Relaxed crystal structures

Li3Mn(CO3)3 (Ama2), relaxed in r2SCAN+U:
{"group": "Ama2", "cell": {"a": 9.863, "b": 9.417, "c": 7.137}, "sites": [["Li", "4a", 0, 0, 0], ["Li", "4b", 0.25, 0.0155, 0.2717], ["Li", "4b", 0.25, 0.2675, 0.424], ["Mn", "4b", 0.25, 0.2234, 0.8645], ["C", "4b", 0.25, 0.4885, 0.1621], ["C", "8c", 0.0105, 0.305, 0.7705], ["O", "4b", 0.25, 0.124, 0.6238], ["O", "4b", 0.25, 0.404, 0.0215], ["O", "4b", 0.25, 0.4561, 0.3342], ["O", "8c", 0.0579, 0.199, 0.8735], ["O", "8c", 0.1144, 0.1729, 0.2641], ["O", "8c", 0.1007, 0.3775, 0.6839]]}

Li3MnO4 (Pnma), relaxed in r2SCAN+U:
{"group": "Pnma", "cell": {"a": 10.761, "b": 6.274, "c": 5.007}, "sites": [["Li", "8d", 0.1652, 0.5031, 0.3072], ["Li", "4c", 0.4229, 0.75, 0.1999], ["Mn", "4c", 0.4129, 0.25, 0.3132], ["O", "8d", 0.3379, 0.0293, 0.2044], ["O", "4c", 0.0612, 0.25, 0.2959], ["O", "4c", 0.088, 0.75, 0.1522]]}

Li3MnO4 (P-43m), relaxed in r2SCAN+U:
{"group": "P-43m", "cell": {"a": 4.347}, "sites": [["Li", "3c", 0, 0.5, 0.5], ["Mn", "1a", 0, 0, 0], ["O", "4e", 0.2254, 0.2254, 0.2254]]}

Li2Mn(CO3)2(O2) (P-1), relaxed in r2SCAN+U:
{"group": "P-1", "cell": {"a": 4.438, "b": 4.581, "c": 6.714, "alpha": 88.94, "beta": 86.46, "gamma": 72.67}, "sites": [["Mn", "1a", 0, 0, 0], ["Li", "2i", 0.8225, 0.5043, 0.3399], ["C", "2i", 0.4294, 0.1422, 0.2696], ["O", "2i", 0.3416, 0.9476, 0.1681], ["O", "2i", 0.7127, 0.1648, 0.2272], ["O", "2i", 0.019, 0.594, 0.0768], ["O", "2i", 0.2666, 0.2934, 0.412]]}

K2Mn(CO3)2(O2) (P-1), relaxed in r2SCAN+U:
{"group": "P-1", "cell": {"a": 4.582, "b": 4.646, "c": 8.617, "alpha": 94.12, "beta": 85.75, "gamma": 76.29}, "sites": [["Mn", "1a", 0, 0, 0], ["K", "2i", 0.7507, 0.6483, 0.3432], ["C", "2i", 0.4323, 0.1651, 0.2153], ["O", "2i", 0.3175, 0.9887, 0.1302], ["O", "2i", 0.7159, 0.1624, 0.1815], ["O", "2i", 0.0253, 0.604, 0.0566], ["O", "2i", 0.3029, 0.3087, 0.3411]]}

Li2Mn(CO3)2(O2) (C2/c), relaxed in r2SCAN+U:
{"group": "C2/c", "cell": {"a": 9.271, "b": 9.02, "c": 7.755, "beta": 124.05}, "sites": [["Mn", "4e", 0, 0.1283, 0.25], ["Li", "4e", 0, 0.7986, 0.25], ["Li", "4e", 0, 0.4811, 0.25], ["C", "8f", 0.3636, 0.1596, 0.4174], ["O", "8f", 0.2476, 0.1162, 0.4499], ["O", "8f", 0.9916, 0.2888, 0.4172], ["O", "8f", 0.9723, 0.9801, 0.3987], ["O", "8f", 0.3513, 0.1456, 0.25]]}

Li2Mn(O2)3 (R-3), relaxed in r2SCAN+U:
{"group": "R-3", "cell": {"a": 5.574, "c": 9.707}, "sites": [["Mn", "3a", 0, 0, 0], ["Li", "6c", 0, 0, 0.3351], ["O", "18f", 0.3255, 0.0979, 0.1025]]}

Li2MnC2O7F (P-1), relaxed in r2SCAN+U:
{"group": "P-1", "cell": {"a": 4.484, "b": 9.533, "c": 6.442, "alpha": 94.19, "beta": 70.19, "gamma": 97.83}, "sites": [["Mn", "2i", 0.0311, 0.2403, 0.0054], ["Li", "2i", 0.9536, 0.5117, 0.2831], ["Li", "2i", 0.1103, 0.0015, 0.6749], ["C", "2i", 0.3992, 0.3123, 0.284], ["C", "2i", 0.6492, 0.1829, 0.7235], ["O", "2i", 0.2705, 0.2091, 0.1833], ["O", "2i", 0.7806, 0.2782, 0.8306], ["O", "2i", 0.6986, 0.3069, 0.2624], ["O", "2i", 0.3529, 0.1886, 0.7406], ["O", "2i", 0.2508, 0.407, 0.3982], ["O", "2i", 0.7925, 0.0887, 0.6036], ["O", "2i", 0.8731, 0.045, 0.0313], ["F", "2i", 0.2105, 0.4236, 0.967]]}

Li4Mn2(CO3)3(O2)3 (R3c), relaxed in r2SCAN+U:
{"group": "R3c", "cell": {"a": 7.073, "c": 37.129}, "sites": [["Mn", "6a", 0, 0, 0.357], ["Mn", "6a", 0, 0, 0.1383], ["Li", "6a", 0, 0, 0.2824], ["Li", "18b", 0.7663, -0.0046, 0.2205], ["C", "18b", 0.4155, -0.001, 0.2484], ["O", "18b", 0.2375, 0.0015, 0.2476], ["O", "18b", 0.4764, 0.9192, 0.2738], ["O", "18b", 0.5542, 0.0774, 0.2218], ["O", "18b", 0.2514, 0.8204, 0.3368], ["O", "18b", 0.073, 0.8424, 0.3255]]}

Li2Mn(CO3)2(O2) (P-1), relaxed in r2SCAN+U:
{"group": "P-1", "cell": {"a": 4.511, "b": 4.574, "c": 6.53, "alpha": 91.29, "beta": 74.6, "gamma": 90.07}, "sites": [["Mn", "1a", 0, 0, 0], ["Li", "2i", 0.8578, 0.4915, 0.3389], ["C", "2i", 0.3924, 0.1312, 0.269], ["O", "2i", 0.277, 0.9347, 0.1685], ["O", "2i", 0.6876, 0.1102, 0.2542], ["O", "2i", 0.8785, 0.602, 0.0427], ["O", "2i", 0.2401, 0.3289, 0.3845]]}

Li2Mn(CO3)2(O2) (P-1), relaxed in r2SCANh:
{"group": "P-1", "cell": {"a": 4.495, "b": 4.543, "c": 6.521, "alpha": 91.17, "beta": 74.78, "gamma": 89.79}, "sites": [["Mn", "1a", 0, 0, 0], ["Li", "2i", 0.8555, 0.4913, 0.3401], ["C", "2i", 0.3936, 0.1324, 0.2674], ["O", "2i", 0.2764, 0.9364, 0.1678], ["O", "2i", 0.689, 0.1098, 0.2518], ["O", "2i", 0.8807, 0.6037, 0.044], ["O", "2i", 0.2419, 0.3306, 0.3831]]}

Li3Mn(CO3)2(O2) (P-1), relaxed in r2SCAN+U:
{"group": "P-1", "cell": {"a": 4.755, "b": 4.517, "c": 6.558, "alpha": 93.05, "beta": 78.52, "gamma": 87}, "sites": [["Mn", "1a", 0, 0, 0], ["Li", "1e", 0.5, 0.5, 0], ["Li", "2i", 0.8393, 0.4798, 0.3561], ["C", "2i", 0.3896, 0.1138, 0.2763], ["O", "2i", 0.3016, 0.9044, 0.1632], ["O", "2i", 0.6598, 0.1181, 0.2757], ["O", "2i", 0.8819, 0.6042, 0.051], ["O", "2i", 0.2139, 0.3148, 0.3771]]}
